Relaxed structures from a DFT study of the bcc Mo(110) / fcc Ir(111) junction

They can include metastable forms and reference structures, such as a clean host or a free molecule. Learned potentials proposed many of the starting structures, and made any amorphous part.

One of the parted halves (Ir60), relaxed in r2SCAN with the first 24 atoms held:
60
Lattice="8.1712 0 0 0.3032 9.4256 0 0 0 34" pbc="T T F"
Ir 0.339 1.179 24.371
Ir 3.063 1.179 24.371
Ir 5.787 1.179 24.371
Ir 1.777 3.535 24.371
Ir 4.501 3.535 24.371
Ir 7.225 3.535 24.371
Ir 0.491 5.892 24.371
Ir 3.215 5.892 24.371
Ir 5.939 5.892 24.371
Ir 1.929 8.248 24.371
Ir 4.652 8.248 24.371
Ir 7.376 8.248 24.371
Ir 1.714 1.964 26.589
Ir 4.438 1.964 26.589
Ir 7.161 1.964 26.589
Ir 0.428 4.321 26.589
Ir 3.152 4.321 26.589
Ir 5.875 4.321 26.589
Ir 1.866 6.677 26.589
Ir 4.589 6.677 26.589
Ir 7.313 6.677 26.589
Ir 0.579 9.034 26.589
Ir 3.303 9.034 26.589
Ir 6.027 9.034 26.589
Ir 0.385 1.18 17.781
Ir 3.11 1.181 17.781
Ir 5.831 1.179 17.781
Ir 1.82 3.535 17.781
Ir 4.546 3.535 17.782
Ir 7.27 3.538 17.781
Ir 0.536 5.893 17.781
Ir 3.261 5.893 17.781
Ir 5.983 5.892 17.782
Ir 1.972 8.248 17.781
Ir 4.696 8.247 17.781
Ir 7.422 8.251 17.781
Ir 1.757 1.966 19.95
Ir 4.482 1.966 19.95
Ir 7.205 1.967 19.95
Ir 0.472 4.324 19.949
Ir 1.909 6.679 19.95
Ir 4.632 6.678 19.95
Ir 0.623 9.036 19.95
Ir 6.07 9.035 19.949
Ir 3.195 4.322 19.95
Ir 5.919 4.322 19.95
Ir 7.356 6.68 19.95
Ir 3.347 9.035 19.95
Ir 1.692 0.394 22.165
Ir 4.416 0.394 22.165
Ir 7.139 0.394 22.165
Ir 0.406 2.751 22.165
Ir 3.13 2.75 22.165
Ir 5.853 2.75 22.165
Ir 1.843 5.107 22.165
Ir 4.567 5.107 22.165
Ir 7.291 5.107 22.165
Ir 0.558 7.464 22.165
Ir 3.281 7.463 22.166
Ir 6.005 7.463 22.165
